Relaxed crystal structures

Nb4Co2N (Fd-3m), relaxed in r2SCAN:
{"group": "Fd-3m", "origin": 2, "cell": {"a": 11.601}, "sites": [["Nb", "16c", 0, 0, 0], ["Nb", "48f", 0.4385, 0.125, 0.125], ["Co", "32e", 0.2076, 0.2076, 0.2076], ["N", "16d", 0.5, 0.5, 0.5]]}

Co9H5 (I4/mmm), relaxed in r2SCAN:
{"group": "I4/mmm", "cell": {"a": 7.615, "c": 3.625}, "sites": [["Co", "2a", 0, 0, 0], ["Co", "8h", 0.332, 0.332, 0], ["Co", "8i", 0.3262, 0, 0], ["H", "2b", 0, 0, 0.5], ["H", "8j", 0.1669, 0.5, 0]]}

Sc2Co4H (R3m), relaxed in r2SCAN:
{"group": "R3m", "cell": {"a": 4.922, "c": 12.17}, "sites": [["Sc", "3a", 0, 0, 0.379], ["Sc", "3a", 0, 0, 0.6232], ["Co", "3a", 0, 0, -0.0052], ["Co", "9b", 0.8275, 0.1725, 0.1592], ["H", "3a", 0, 0, 0.218]]}

MnCo3Al3 (R-3m), relaxed in r2SCAN:
{"group": "R-3m", "cell": {"a": 8.035, "c": 4.863}, "sites": [["Mn", "3a", 0, 0, 0], ["Co", "9d", 0.5, 0, 0.5], ["Al", "9e", 0.5, 0, 0]]}

LiMn2Co2Sb2 (P-4m2), relaxed in r2SCAN:
{"group": "P-4m2", "cell": {"a": 4.177, "c": 6.004}, "sites": [["Li", "1a", 0, 0, 0], ["Co", "1b", 0.5, 0.5, 0], ["Co", "1d", 0, 0, 0.5], ["Mn", "2g", 0, 0.5, 0.2635], ["Sb", "2g", 0, 0.5, 0.7377]]}

Sr3La3AgCo7O21 (R3), relaxed in r2SCAN:
{"group": "R3", "cell": {"a": 14.293, "c": 6.568}, "sites": [["Ag", "3a", 0, 0, 0.0053], ["La", "9b", 0.2874, 0.8599, -0.0052], ["Sr", "9b", 0.7134, 0.1441, 0.0091], ["Co", "3a", 0, 0, 0.5103], ["Co", "9b", 0.2848, 0.8547, 0.4992], ["Co", "9b", 0.7126, 0.1427, 0.5018], ["O", "9b", 0.1525, 0.9297, 0.0007], ["O", "9b", 0.4327, 0.7892, -0.0063], ["O", "9b", 0.7097, 0.644, -0.0056], ["O", "9b", 0.0016, 0.4944, -0.0006], ["O", "9b", 0.2822, 0.3531, 0.0157], ["O", "9b", 0.5672, 0.2093, -0.0094], ["O", "9b", 0.8569, 0.0805, 0.0064]]}

Zr3FeCo2N (Fd-3m), relaxed in r2SCAN:
{"group": "Fd-3m", "origin": 2, "cell": {"a": 11.782}, "sites": [["Fe", "16c", 0, 0, 0], ["Zr", "48f", 0.4315, 0.125, 0.125], ["Co", "32e", 0.202, 0.202, 0.202], ["N", "16d", 0.5, 0.5, 0.5]]}

Zr3Fe2CoO (Fd-3m), relaxed in r2SCAN:
{"group": "Fd-3m", "origin": 2, "cell": {"a": 11.836}, "sites": [["Co", "16c", 0, 0, 0], ["Zr", "48f", 0.4306, 0.125, 0.125], ["Fe", "32e", 0.2022, 0.2022, 0.2022], ["O", "16d", 0.5, 0.5, 0.5]]}

Zr3MnCo2O (Fd-3m), relaxed in r2SCAN:
{"group": "Fd-3m", "origin": 2, "cell": {"a": 11.79}, "sites": [["Mn", "16c", 0, 0, 0], ["Zr", "48f", 0.4285, 0.125, 0.125], ["Co", "32e", 0.2048, 0.2048, 0.2048], ["O", "16d", 0.5, 0.5, 0.5]]}

Hf3FeCo2N (Fd-3m), relaxed in r2SCAN:
{"group": "Fd-3m", "origin": 2, "cell": {"a": 11.635}, "sites": [["Fe", "16c", 0, 0, 0], ["Hf", "48f", 0.4316, 0.125, 0.125], ["Co", "32e", 0.2036, 0.2036, 0.2036], ["N", "16d", 0.5, 0.5, 0.5]]}

Ti3FeCo2N (Fd-3m), relaxed in r2SCAN:
{"group": "Fd-3m", "origin": 2, "cell": {"a": 11.052}, "sites": [["Fe", "16c", 0, 0, 0], ["Ti", "48f", 0.4351, 0.125, 0.125], ["Co", "32e", 0.2063, 0.2063, 0.2063], ["N", "16d", 0.5, 0.5, 0.5]]}

Nb3Fe2CoB (Fd-3m), relaxed in r2SCAN:
{"group": "Fd-3m", "origin": 2, "cell": {"a": 11.596}, "sites": [["Co", "16c", 0, 0, 0], ["Nb", "48f", 0.43, 0.125, 0.125], ["Fe", "32e", 0.2033, 0.2033, 0.2033], ["B", "16d", 0.5, 0.5, 0.5]]}

Hf3FeCo2N (F-43m), relaxed in r2SCAN:
{"group": "F-43m", "cell": {"a": 11.651}, "sites": [["Co", "16e", 0.8769, 0.8769, 0.8769], ["Fe", "16e", 0.0784, 0.0784, 0.0784], ["Co", "16e", 0.675, 0.675, 0.675], ["Hf", "24f", 0.3071, 0, 0], ["Hf", "24g", 0.4438, 0.25, 0.25], ["N", "16e", 0.375, 0.375, 0.375]]}

Hf3FeCo2N (P4mm), relaxed in r2SCAN:
{"group": "P4mm", "cell": {"a": 3.172, "c": 9.928}, "sites": [["Hf", "1a", 0, 0, 0], ["Hf", "1a", 0, 0, 0.3195], ["Hf", "1a", 0, 0, 0.6635], ["Fe", "1b", 0.5, 0.5, 0.461], ["Co", "1b", 0.5, 0.5, 0.1599], ["Co", "1b", 0.5, 0.5, 0.8511], ["N", "1b", 0.5, 0.5, 0.6517]]}
